Relaxed structures from a DFT study of an N dangling bond (backed by two Si and one Ga) near the interface of Si3N4 on the polar faces of GaN

They can include metastable forms and reference structures, such as a clean host or a free molecule. Learned potentials proposed many of the starting structures, and made any amorphous part.

A reaction's end (Ga75H21N146Si50), relaxed in r2SCAN:
292
Lattice="11.4786 0 0 -0.4415 11.4701 0 -0.2932 -0.2245 23.9293" pbc="T T T"
H 7.243 10.301 0.024
N 10.161 1.232 0.446
N 0.034 6.629 0.546
N 9.184 4.404 0.689
N 1.686 0.432 0.842
N 6.994 1.966 0.798
N 3.839 2.714 0.841
N 0.763 3.566 0.839
N 6.132 4.981 0.767
N 2.168 8.857 0.832
N 10.539 9.635 0.784
N 4.303 11.091 0.783
N 3.058 5.777 0.865
N 8.305 7.355 0.929
N 5.266 8.079 0.895
N 7.418 10.404 1.013
Ga 8.738 2.499 1.253
Ga 10.135 7.84 1.349
Ga 9.233 10.973 1.318
Ga 6.53 0.274 1.449
Ga 0.404 1.679 1.361
Ga 5.693 3.171 1.41
Ga 10.951 4.875 1.421
Ga 4.753 6.262 1.416
Ga 1.785 7.029 1.367
Ga 0.842 10.183 1.387
Ga 3.373 0.901 1.457
Ga 2.584 4.086 1.466
Ga 7.846 5.56 1.462
Ga 3.918 9.338 1.493
Ga 6.999 8.615 1.56
N 0.356 1.741 3.338
N 8.797 2.505 3.271
N 10.968 4.832 3.341
N 10.107 7.847 3.311
N 9.221 10.938 3.298
N 6.533 0.197 3.402
N 3.474 0.948 3.407
N 5.654 3.26 3.37
N 2.571 4.003 3.409
N 7.875 5.55 3.382
N 4.815 6.317 3.385
N 1.693 7.09 3.352
N 3.91 9.364 3.412
N 0.815 10.123 3.361
N 7.003 8.613 3.464
Ga 1.682 0.45 3.989
Ga 10.092 1.237 3.993
Ga 7.013 1.996 3.961
Ga 3.901 2.734 4.03
Ga 0.803 3.509 3.999
Ga 9.211 4.267 3.984
Ga 6.102 5.03 4.022
Ga 3.025 5.807 3.985
Ga -0.051 6.602 4.017
Ga 8.352 7.335 4.018
Ga 2.122 8.862 4.022
Ga 10.531 9.647 3.976
Ga 7.457 10.428 4.007
Ga 5.229 8.083 4.059
Ga 4.344 11.158 4.057
N 7.008 1.987 5.932
N 9.215 4.274 5.935
N 3.022 5.805 5.949
N 10.529 9.647 5.936
N 1.688 0.457 5.962
N 10.093 1.223 5.957
N 3.902 2.743 5.979
N 0.809 3.51 5.955
N 6.115 5.032 5.963
N -0.066 6.583 5.964
N 8.344 7.344 5.959
N 5.227 8.095 5.992
N 2.13 8.875 5.971
N 7.454 10.414 5.959
N 4.343 11.159 6
Ga 6.56 0.209 6.6
Ga 3.446 0.965 6.623
Ga 0.38 1.731 6.625
Ga 8.763 2.492 6.587
Ga 5.674 3.243 6.594
Ga 2.577 4.024 6.601
Ga 10.98 4.788 6.592
Ga 7.885 5.553 6.565
Ga 4.784 6.3 6.601
Ga 1.713 7.085 6.595
Ga 10.103 7.878 6.602
Ga 7.004 8.625 6.578
Ga 3.895 9.371 6.613
Ga 0.809 10.151 6.622
Ga 9.216 10.911 6.611
N 8.759 2.497 8.54
N 5.667 3.237 8.545
N 10.993 4.79 8.544
N 7.88 5.565 8.502
N 4.789 6.288 8.548
N 1.718 7.088 8.537
N 6.997 8.627 8.521
N 6.548 0.194 8.562
N 3.446 0.967 8.578
N 0.389 1.728 8.598
N 2.578 4.019 8.56
N 10.11 7.905 8.552
N 3.892 9.357 8.552
N 0.817 10.148 8.593
N 9.215 10.909 8.572
Ga 9.206 4.301 9.13
Ga -0.053 6.601 9.14
Ga 8.335 7.354 9.123
Ga 5.235 8.082 9.142
Ga 10.087 1.227 9.197
Ga 6.994 1.979 9.19
Ga 3.898 2.751 9.218
Ga 0.834 3.514 9.243
Ga 6.129 5.017 9.159
Ga 3.014 5.8 9.201
Ga 2.134 8.859 9.224
Ga 7.444 10.397 9.189
Ga 4.319 11.141 9.177
Ga 1.707 0.442 9.285
Ga 10.547 9.68 9.286
N 8.346 7.376 11.037
N 10.064 1.242 11.138
N 9.199 4.34 11.054
N 6.142 4.984 11.11
N 3.006 5.801 11.146
N -0.058 6.634 11.06
N 5.247 8.046 11.078
N 4.278 11.093 11.113
N 6.994 1.96 11.158
N 3.896 2.756 11.173
N 0.828 3.527 11.241
N 2.146 8.832 11.181
N 7.43 10.394 11.158
N 1.718 0.427 11.268
N 10.555 9.742 11.319
Ga 6.477 0.154 11.716
Ga 8.774 2.564 11.7
Ga 10.961 4.867 11.655
Ga 7.872 5.622 11.718
Ga 4.798 6.251 11.707
Ga 10.093 7.897 11.734
Ga 6.999 8.586 11.704
Ga 5.668 3.217 11.777
Ga 1.676 7.05 11.819
Ga 3.933 9.282 11.752
Ga 3.49 0.963 11.866
Ga 0.352 1.711 11.855
Ga 2.605 4.051 11.926
Ga 9.128 10.999 11.869
Ga 0.93 10.103 12.012
H 3.767 1.116 13.445
H 0.211 1.518 13.393
N 6.104 -0.011 13.548
N 8.947 2.948 13.552
N 10.795 5.197 13.587
N 8.083 5.773 13.634
N 5.014 6.098 13.603
N 9.999 7.817 13.632
N 6.985 8.279 13.594
N 1.404 7.122 13.742
N 4.06 8.677 13.745
N 2.953 4.27 13.8
N 9.027 -0.012 13.934
N 5.581 3.13 13.866
H -0.014 4.531 14.005
N 1.568 9.81 13.961
H 6.553 3.376 14.089
Si 9.151 4.57 14.083
H 4.265 9.614 14.126
Si 8.402 7.417 14.151
Si 5.497 7.606 14.196
Si -0.216 6.833 14.267
Si 4.559 4.644 14.357
H 0.447 2.656 14.453
Si 2.385 8.331 14.483
H 9.326 10.96 14.483
Si 5.599 1.321 14.576
Si 6.961 11.166 14.619
Si 8.837 1.708 14.711
N 0.552 3.395 15.153
N 7.257 1.366 15.279
Si 2.176 3.899 15.268
Si 0.894 10.591 15.254
N 1.52 0.798 15.507
N 10.67 10.637 15.681
N 3.367 2.731 15.85
N 9.204 4.323 15.75
N 4.656 0.45 15.905
N 10.097 1.83 15.911
N 5.695 7.642 15.908
N 8.471 7.854 15.858
N 6.591 10.166 15.929
N -0.386 6.783 16.017
N 4.712 4.825 16.088
Si 10.614 3.454 16.175
N 2.806 8.035 16.172
Si -0.103 0.798 16.284
Si 3.02 1.169 16.281
H 9.045 5.113 16.363
N 1.955 5.248 16.399
Si 7.04 8.581 16.444
Si 9.807 7.578 16.901
Si 4.376 7.92 16.903
N 1.29 10.021 16.898
Si 5.273 10.857 16.92
Si 4.54 3.333 16.982
H 6.425 2.054 17.066
Si 3.45 5.386 17.204
Si 0.503 5.746 17.155
Si -0.363 10.191 17.302
N 4.25 9.57 17.532
N 11.075 4.202 17.616
Si 2.512 9.16 17.605
N 5.697 2.353 17.721
H 6.812 6.038 17.841
N 2.594 1.344 17.93
N 10.304 8.908 17.944
N -0.143 0.309 18.007
N 9.399 6.428 18.091
N 4.066 6.69 18.103
N 6.857 0.112 18.175
N 3.498 3.994 18.2
N 7.088 8.759 18.157
H 2.049 0.603 18.344
N 0.608 6.74 18.592
H 8.746 2.13 18.651
Si 7.928 5.983 18.798
Si 2.673 2.723 18.938
Si 7.374 10.352 18.884
N 9.644 2.197 19.124
Si 10.063 3.878 19.055
Si 5.917 1.266 19.154
N 8.357 4.418 19.339
N 2.11 8.843 19.339
Si 10.364 0.677 19.423
Si 10.569 6.504 19.375
N 8.981 10.664 19.508
Si 10.113 9.288 19.648
Si 6.505 8.117 19.723
Si 4.279 6.268 19.827
Si 1.608 7.261 19.945
N 4.979 -0.073 19.955
N 1.299 3.02 19.967
N 3.814 2.293 20.124
N 10.93 4.969 20.079
N 5.43 4.894 20.17
N 2.568 5.853 20.276
N 7.501 6.853 20.252
N 9.902 7.763 20.322
N 4.896 7.916 20.276
N 6.642 9.747 20.322
N 6.403 2.466 20.372
Si 7.118 4.03 20.441
N 2.144 0.313 20.511
Si 1.126 4.646 20.616
N -0.026 9.882 20.602
Si 1.72 10.057 20.587
Si 3.778 0.734 20.799
Si 4.898 3.36 20.759
Si 4.783 9.73 20.807
N 10.99 0.93 21.139
Si 1.131 1.592 21.058
H -0.386 10.695 21.118
Si 8.696 7.366 21.475
H 0.168 8.227 21.526
N 0.708 7.362 21.566
N 3.139 9.87 21.68
Si 7.263 10.089 21.921
N 8.365 0.28 22.15
N 7.365 4.297 22.178
N 0.776 4.825 22.325
N 8.208 8.741 22.325
N 4.519 3.631 22.417
N 9.549 6.021 22.367
N 5.532 10.142 22.409
H 7.564 0.819 22.503
N 4.079 0.934 22.476
Si 9.805 1.255 22.503
N 1.676 2.296 22.541
N 10.122 3.03 22.523
H 5.489 6.115 22.566
Si -0.16 6.233 22.653
Si 8.97 4.392 22.841
Si 5.787 4.719 22.946
Si 3.429 2.401 23.05
Si 0.382 3.348 23.046
Si 4.052 10.822 22.963
H 1.932 8.63 23.739
H 10.174 9.395 23.692
H 7.957 7.284 23.847
H 5.012 7.909 23.805

A reaction's end (Ga75H21N146Si50), relaxed in r2SCAN:
292
Lattice="11.4786 0 0 -0.4415 11.4701 0 -0.2932 -0.2245 23.9293" pbc="T T T"
H 7.246 10.298 0.022
N 10.162 1.23 0.444
N 0.034 6.629 0.545
N 9.185 4.404 0.688
N 1.687 0.431 0.837
N 6.994 1.964 0.794
N 3.84 2.712 0.842
N 0.764 3.566 0.838
N 6.134 4.979 0.769
N 2.168 8.856 0.833
N 10.54 9.634 0.784
N 4.303 11.089 0.782
N 3.059 5.776 0.862
N 8.305 7.354 0.929
N 5.266 8.077 0.895
N 7.419 10.402 1.011
Ga 8.737 2.498 1.257
Ga 9.233 10.97 1.32
Ga 0.405 1.677 1.363
Ga 5.694 3.169 1.413
Ga 10.952 4.874 1.424
Ga 4.753 6.261 1.418
Ga 1.786 7.028 1.37
Ga 10.136 7.84 1.353
Ga 0.843 10.183 1.389
Ga 6.531 0.273 1.45
Ga 3.372 0.9 1.459
Ga 2.586 4.086 1.469
Ga 7.847 5.56 1.466
Ga 3.918 9.337 1.496
Ga 6.999 8.613 1.562
N 0.357 1.74 3.337
N 8.797 2.504 3.27
N 10.968 4.832 3.342
N 10.107 7.846 3.312
N 9.221 10.937 3.297
N 6.534 0.196 3.401
N 3.474 0.946 3.406
N 5.655 3.259 3.37
N 2.571 4.002 3.409
N 7.876 5.549 3.383
N 4.815 6.316 3.386
N 1.693 7.088 3.353
N 3.91 9.363 3.413
N 0.815 10.123 3.361
N 7.003 8.611 3.464
Ga 1.682 0.449 3.993
Ga 10.092 1.236 3.995
Ga 7.013 1.994 3.966
Ga 3.902 2.733 4.031
Ga 0.804 3.508 4.001
Ga 9.211 4.266 3.988
Ga 6.103 5.028 4.025
Ga 3.025 5.806 3.988
Ga -0.052 6.602 4.02
Ga 8.352 7.335 4.022
Ga 2.122 8.861 4.024
Ga 10.531 9.646 3.979
Ga 7.457 10.427 4.01
Ga 5.23 8.082 4.062
Ga 4.345 11.156 4.059
N 7.008 1.986 5.934
N 9.215 4.273 5.937
N 10.527 9.646 5.936
N 1.687 0.456 5.963
N 10.092 1.222 5.955
N 3.903 2.742 5.979
N 0.809 3.51 5.955
N 6.115 5.031 5.964
N 3.022 5.804 5.95
N -0.067 6.582 5.965
N 8.344 7.343 5.961
N 5.228 8.094 5.994
N 2.13 8.874 5.971
N 7.454 10.413 5.959
N 4.344 11.158 5.999
Ga 6.561 0.207 6.606
Ga 3.447 0.964 6.623
Ga 0.377 1.731 6.627
Ga 8.764 2.49 6.594
Ga 5.674 3.241 6.598
Ga 2.577 4.021 6.604
Ga 10.98 4.788 6.595
Ga 7.885 5.552 6.569
Ga 4.785 6.298 6.604
Ga 1.712 7.084 6.597
Ga 10.103 7.879 6.608
Ga 7.005 8.626 6.584
Ga 3.895 9.37 6.615
Ga 0.806 10.149 6.624
Ga 9.215 10.911 6.616
N 8.76 2.493 8.544
N 5.668 3.234 8.547
N 10.992 4.79 8.545
N 7.88 5.564 8.505
N 4.789 6.287 8.55
N 1.717 7.085 8.537
N 6.999 8.629 8.526
N 6.549 0.193 8.564
N 3.447 0.965 8.575
N 0.385 1.728 8.595
N 2.578 4.016 8.56
N 10.109 7.907 8.556
N 3.893 9.356 8.552
N 0.812 10.145 8.593
N 9.213 10.909 8.571
Ga 9.205 4.297 9.133
Ga -0.056 6.602 9.142
Ga 8.335 7.354 9.127
Ga 5.236 8.082 9.143
Ga 10.085 1.22 9.213
Ga 6.994 1.975 9.198
Ga 3.898 2.747 9.221
Ga 0.832 3.512 9.244
Ga 6.129 5.014 9.162
Ga 3.014 5.797 9.201
Ga 2.134 8.858 9.218
Ga 7.447 10.4 9.209
Ga 4.321 11.142 9.181
Ga 1.705 0.442 9.274
Ga 10.537 9.686 9.301
N 8.347 7.375 11.042
N 10.066 1.235 11.145
N 9.198 4.339 11.055
N 6.143 4.981 11.113
N 3.007 5.798 11.147
N -0.06 6.635 11.063
N 5.247 8.043 11.079
N 4.276 11.095 11.113
N 1.711 0.425 11.245
N 6.995 1.958 11.165
N 3.896 2.753 11.174
N 0.829 3.527 11.241
N 2.148 8.828 11.177
N 7.431 10.396 11.168
N 10.543 9.749 11.329
Ga 6.477 0.153 11.737
Ga 8.781 2.556 11.706
Ga 10.959 4.865 11.653
Ga 7.874 5.62 11.717
Ga 4.799 6.248 11.705
Ga 10.093 7.905 11.734
Ga 7.002 8.592 11.701
Ga 3.935 9.285 11.743
Ga 0.349 1.706 11.847
Ga 5.668 3.21 11.778
Ga 1.677 7.047 11.812
Ga 3.478 0.957 11.869
Ga 2.606 4.046 11.923
Ga 0.918 10.105 11.97
Ga 9.108 11.018 11.984
H 3.641 1.09 13.44
H 0.247 1.52 13.391
N 6.062 -0.017 13.564
N 8.974 2.944 13.554
N 10.799 5.198 13.591
N 8.092 5.772 13.635
N 5.016 6.092 13.604
N 10.008 7.826 13.639
N 6.988 8.274 13.593
N 1.409 7.116 13.741
N 4.067 8.669 13.743
N 2.952 4.27 13.802
N 8.993 0.013 13.87
N 5.581 3.123 13.879
N 1.583 9.798 13.946
H -0.006 4.535 13.999
H 6.554 3.377 14.093
Si 9.152 4.56 14.085
Si 8.407 7.415 14.145
H 4.277 9.612 14.112
Si 5.504 7.6 14.192
Si -0.212 6.829 14.264
H 0.443 2.663 14.438
Si 4.56 4.639 14.357
Si 2.401 8.316 14.473
Si 5.655 1.321 14.602
Si 8.867 1.63 14.644
Si 6.996 11.16 14.57
H 9.872 10.47 15.106
N 0.555 3.379 15.163
Si 0.965 10.587 15.239
N 7.283 1.36 15.289
Si 2.175 3.901 15.268
N 1.535 0.779 15.536
N 10.704 10.636 15.681
N 9.201 4.327 15.755
N 4.669 0.463 15.919
N 10.105 1.815 15.902
N 3.363 2.739 15.859
N 5.703 7.637 15.907
N 8.481 7.87 15.854
N 6.599 10.171 15.911
N -0.384 6.783 16.019
N 4.71 4.83 16.09
Si 10.601 3.448 16.167
N 2.81 8.035 16.17
Si -0.066 0.854 16.306
Si 3.051 1.176 16.294
H 9.06 5.123 16.361
N 1.952 5.248 16.4
Si 7.041 8.592 16.433
Si 9.804 7.565 16.898
Si 4.386 7.92 16.9
N 1.284 10.01 16.884
Si 5.291 10.859 16.905
Si 4.545 3.342 16.985
H 6.433 2.064 17.064
Si 3.449 5.39 17.202
Si 0.5 5.74 17.154
Si -0.337 10.184 17.352
N 4.253 9.575 17.523
N 11.071 4.196 17.611
Si 2.523 9.155 17.598
N 5.705 2.362 17.722
H 6.811 6.035 17.838
N 2.6 1.35 17.935
N 10.293 8.912 17.94
N -0.133 0.306 18
N 9.396 6.426 18.093
N 4.065 6.694 18.103
N 6.862 0.115 18.172
N 3.5 4.001 18.203
N 7.089 8.762 18.151
H 2.113 0.59 18.384
H 8.773 2.118 18.589
N 0.602 6.742 18.59
Si 7.924 5.979 18.798
Si 2.677 2.732 18.942
Si 7.372 10.354 18.88
Si 10.062 3.877 19.05
Si 5.923 1.268 19.148
N 9.646 2.192 19.108
N 8.357 4.415 19.339
N 2.104 8.847 19.329
Si 10.362 0.68 19.43
Si 10.567 6.499 19.377
N 8.983 10.667 19.501
Si 6.505 8.12 19.718
Si 10.102 9.286 19.657
Si 4.28 6.27 19.826
N 4.98 -0.069 19.95
Si 1.605 7.261 19.941
N 1.297 3.022 19.964
N 3.808 2.298 20.132
N 10.928 4.965 20.077
N 5.431 4.895 20.17
N 7.499 6.854 20.249
N 2.566 5.855 20.273
N 9.9 7.76 20.321
N 4.897 7.919 20.272
N 6.645 9.748 20.318
N 6.4 2.464 20.373
Si 7.119 4.026 20.442
N 2.145 0.313 20.508
Si 1.125 4.647 20.617
N -0.028 9.886 20.591
Si 1.723 10.057 20.586
Si 3.78 0.735 20.799
Si 4.898 3.362 20.761
Si 4.784 9.732 20.803
N 10.992 0.933 21.133
Si 1.135 1.595 21.056
H -0.385 10.704 21.103
Si 8.693 7.363 21.475
H 0.161 8.225 21.522
N 0.705 7.364 21.562
N 3.14 9.871 21.676
Si 7.262 10.09 21.92
N 8.366 0.281 22.146
N 7.367 4.294 22.178
N 0.775 4.826 22.324
N 8.21 8.743 22.319
N 4.52 3.633 22.419
N 9.549 6.021 22.365
N 5.531 10.142 22.404
H 7.565 0.82 22.499
N 4.079 0.933 22.476
Si 9.803 1.255 22.508
N 1.678 2.297 22.539
N 10.123 3.029 22.521
H 5.505 6.116 22.568
Si -0.16 6.234 22.656
Si 8.971 4.391 22.843
Si 0.383 3.348 23.048
Si 5.791 4.718 22.95
Si 4.053 10.822 22.964
Si 3.432 2.401 23.051
H 1.933 8.629 23.74
H 10.176 9.394 23.692
H 7.958 7.281 23.847
H 5.009 7.906 23.805

A reaction's end (Ga75H21N146Si50), relaxed in HSE06:
292
Lattice="11.4786 0 0 -0.4415 11.4701 0 -0.2932 -0.2245 23.9293" pbc="T T T"
H 7.248 10.299 0.025
N 10.163 1.231 0.446
N 0.031 6.63 0.54
N 9.185 4.405 0.685
N 6.995 1.965 0.817
N 3.84 2.714 0.838
N 0.764 3.566 0.835
N 6.133 4.981 0.763
N 2.167 8.858 0.839
N 10.54 9.636 0.793
N 4.305 11.088 0.777
N 1.687 0.432 0.861
N 3.057 5.777 0.885
N 8.307 7.358 0.93
N 5.266 8.078 0.902
N 7.419 10.402 1.012
Ga 8.741 2.499 1.254
Ga 9.232 10.972 1.322
Ga 0.405 1.681 1.362
Ga 5.692 3.173 1.411
Ga 10.953 4.875 1.415
Ga 4.755 6.261 1.419
Ga 1.781 7.03 1.368
Ga 10.136 7.84 1.353
Ga 0.842 10.183 1.397
Ga 6.531 0.27 1.451
Ga 3.377 0.902 1.455
Ga 2.584 4.083 1.467
Ga 7.847 5.561 1.458
Ga 3.918 9.338 1.496
Ga 7.001 8.614 1.565
N 0.355 1.742 3.34
N 8.799 2.505 3.273
N 10.968 4.832 3.337
N 10.107 7.846 3.316
N 9.22 10.938 3.302
N 6.534 0.194 3.404
N 3.477 0.947 3.406
N 5.654 3.261 3.371
N 2.57 4 3.41
N 7.876 5.549 3.38
N 4.817 6.316 3.389
N 1.692 7.09 3.355
N 3.91 9.364 3.415
N 0.815 10.122 3.369
N 7.004 8.612 3.468
Ga 1.683 0.452 3.987
Ga 10.092 1.237 3.995
Ga 7.013 1.996 3.958
Ga 3.902 2.733 4.03
Ga 0.803 3.51 3.999
Ga 9.212 4.268 3.983
Ga 6.104 5.029 4.023
Ga 3.025 5.805 3.981
Ga -0.052 6.6 4.019
Ga 8.352 7.333 4.02
Ga 2.123 8.861 4.025
Ga 10.53 9.646 3.98
Ga 7.457 10.427 4.011
Ga 5.23 8.083 4.061
Ga 4.345 11.157 4.059
N 7.008 1.986 5.932
N 9.216 4.274 5.935
N 3.022 5.804 5.948
N 10.528 9.646 5.94
N 1.688 0.456 5.962
N 10.093 1.222 5.959
N 3.903 2.741 5.98
N 0.809 3.51 5.955
N 6.116 5.031 5.964
N -0.066 6.581 5.965
N 8.344 7.342 5.961
N 5.227 8.094 5.995
N 2.131 8.873 5.973
N 7.455 10.413 5.963
N 4.344 11.158 6.002
Ga 6.561 0.208 6.601
Ga 3.447 0.964 6.623
Ga 0.38 1.73 6.624
Ga 8.763 2.492 6.587
Ga 5.674 3.242 6.593
Ga 2.577 4.023 6.6
Ga 10.98 4.787 6.593
Ga 7.885 5.551 6.567
Ga 4.784 6.298 6.601
Ga 1.713 7.083 6.595
Ga 10.103 7.876 6.604
Ga 7.004 8.623 6.58
Ga 3.895 9.369 6.615
Ga 0.809 10.15 6.621
Ga 9.216 10.91 6.613
N 8.759 2.495 8.54
N 5.668 3.235 8.545
N 10.992 4.789 8.545
N 7.88 5.563 8.504
N 4.789 6.286 8.549
N 1.717 7.086 8.538
N 6.997 8.625 8.524
N 6.549 0.193 8.563
N 3.447 0.964 8.579
N 0.389 1.726 8.597
N 2.578 4.017 8.559
N 10.109 7.902 8.554
N 3.893 9.354 8.555
N 0.816 10.146 8.592
N 9.215 10.907 8.574
Ga 9.206 4.299 9.131
Ga -0.054 6.599 9.141
Ga 8.335 7.352 9.124
Ga 5.235 8.079 9.143
Ga 10.087 1.226 9.195
Ga 6.993 1.977 9.19
Ga 3.898 2.748 9.217
Ga 0.835 3.513 9.241
Ga 6.128 5.015 9.159
Ga 3.014 5.798 9.201
Ga 2.134 8.857 9.223
Ga 7.443 10.395 9.191
Ga 4.32 11.139 9.179
Ga 1.707 0.44 9.282
Ga 10.546 9.677 9.286
N 8.344 7.373 11.039
N 10.064 1.241 11.136
N 9.2 4.337 11.055
N 6.142 4.98 11.111
N 3.006 5.801 11.148
N -0.06 6.632 11.061
N 5.247 8.042 11.081
N 4.281 11.087 11.116
N 6.994 1.959 11.158
N 3.897 2.754 11.172
N 0.83 3.527 11.237
N 2.146 8.83 11.181
N 7.43 10.391 11.162
N 1.717 0.423 11.261
N 10.554 9.738 11.319
Ga 6.477 0.155 11.72
Ga 8.775 2.561 11.699
Ga 10.962 4.864 11.654
Ga 7.872 5.619 11.718
Ga 4.799 6.246 11.709
Ga 10.091 7.893 11.735
Ga 6.999 8.582 11.708
Ga 3.932 9.276 11.75
Ga 0.354 1.71 11.846
Ga 5.667 3.213 11.776
Ga 1.675 7.049 11.819
Ga 3.49 0.958 11.861
Ga 2.606 4.05 11.924
Ga 9.129 10.998 11.865
Ga 0.929 10.102 12.008
H 3.741 1.106 13.446
H 0.218 1.52 13.39
N 6.109 0.009 13.555
N 8.947 2.946 13.552
N 10.798 5.193 13.588
N 8.086 5.767 13.633
N 5.017 6.088 13.605
N 9.993 7.809 13.632
N 6.982 8.269 13.597
N 1.396 7.127 13.742
N 4.057 8.668 13.744
N 2.95 4.272 13.802
N 9.027 -0.004 13.941
N 5.578 3.124 13.875
H -0.015 4.53 14.011
N 1.566 9.809 13.962
H 6.547 3.379 14.093
Si 9.157 4.567 14.08
H 4.264 9.602 14.128
Si 8.399 7.407 14.152
Si 5.494 7.597 14.196
Si -0.222 6.83 14.266
Si 4.553 4.638 14.363
H 0.458 2.652 14.466
Si 2.381 8.332 14.483
H 9.324 10.972 14.491
Si 5.611 1.334 14.588
Si 6.962 11.178 14.625
Si 8.843 1.713 14.716
N 0.558 3.395 15.159
N 7.264 1.371 15.291
Si 2.179 3.907 15.274
Si 0.9 10.592 15.257
N 1.527 0.799 15.512
N 9.21 4.319 15.746
N 10.677 10.643 15.68
N 3.369 2.738 15.85
N 4.662 0.463 15.906
N 10.108 1.833 15.909
N 5.693 7.642 15.906
N 8.466 7.849 15.859
N 6.59 10.17 15.929
N -0.392 6.78 16.015
N 4.702 4.826 16.093
Si 10.619 3.456 16.173
N 2.805 8.037 16.172
Si -0.093 0.8 16.284
Si 3.026 1.176 16.282
H 9.048 5.105 16.359
N 1.949 5.25 16.406
Si 7.037 8.583 16.439
Si 9.805 7.576 16.899
Si 4.377 7.924 16.902
N 1.289 10.022 16.896
Si 5.274 10.862 16.919
Si 4.533 3.336 16.987
H 6.412 2.045 17.068
Si 3.444 5.39 17.207
Si 0.492 5.747 17.156
Si -0.362 10.193 17.3
N 4.246 9.574 17.522
N 11.07 4.21 17.615
Si 2.513 9.159 17.599
N 5.686 2.349 17.721
H 6.812 6.046 17.845
N 2.592 1.353 17.927
N 10.303 8.909 17.937
N -0.141 0.309 18.005
N 9.402 6.427 18.092
N 4.063 6.695 18.103
N 6.844 0.116 18.175
N 3.499 3.999 18.207
N 7.084 8.765 18.153
H 2.047 0.612 18.339
N 0.604 6.744 18.587
H 8.739 2.141 18.688
Si 7.932 5.988 18.8
Si 2.678 2.724 18.942
Si 7.369 10.358 18.878
N 9.655 2.205 19.121
Si 10.065 3.887 19.052
Si 5.901 1.274 19.154
N 8.359 4.423 19.343
N 2.112 8.842 19.333
Si 10.368 0.681 19.421
Si 10.57 6.51 19.377
N 8.979 10.67 19.497
Si 10.11 9.294 19.637
Si 6.504 8.121 19.717
Si 4.278 6.273 19.823
Si 1.605 7.262 19.936
N 4.981 -0.073 19.955
N 1.308 3.027 19.97
N 3.825 2.284 20.119
N 10.935 4.974 20.077
N 5.429 4.899 20.178
N 7.5 6.856 20.249
N 2.566 5.858 20.27
N 9.897 7.771 20.318
N 4.898 7.921 20.269
N 6.643 9.749 20.316
N 6.402 2.476 20.364
Si 7.113 4.043 20.439
N 2.143 0.316 20.504
Si 1.13 4.655 20.613
N -0.023 9.886 20.583
Si 1.722 10.059 20.573
Si 3.777 0.724 20.801
Si 4.9 3.359 20.758
Si 4.786 9.736 20.8
N 10.994 0.931 21.139
Si 1.135 1.597 21.054
H -0.381 10.698 21.101
N 0.696 7.358 21.547
Si 8.693 7.369 21.469
H 0.151 8.217 21.497
N 3.144 9.885 21.667
Si 7.265 10.087 21.915
N 8.374 0.274 22.153
N 7.365 4.298 22.176
N 0.775 4.826 22.322
N 8.201 8.737 22.322
N 4.52 3.627 22.415
N 9.546 6.022 22.361
N 5.534 10.143 22.4
H 7.571 0.817 22.486
N 4.076 0.933 22.476
Si 9.81 1.253 22.506
N 1.678 2.298 22.539
N 10.123 3.028 22.526
H 5.489 6.113 22.566
Si -0.167 6.231 22.643
Si 8.971 4.392 22.839
Si 5.787 4.716 22.941
Si 3.429 2.401 23.046
Si 0.381 3.349 23.042
Si 4.056 10.824 22.956
H 1.929 8.635 23.749
H 10.177 9.396 23.704
H 5.014 7.907 23.813
H 7.963 7.292 23.851
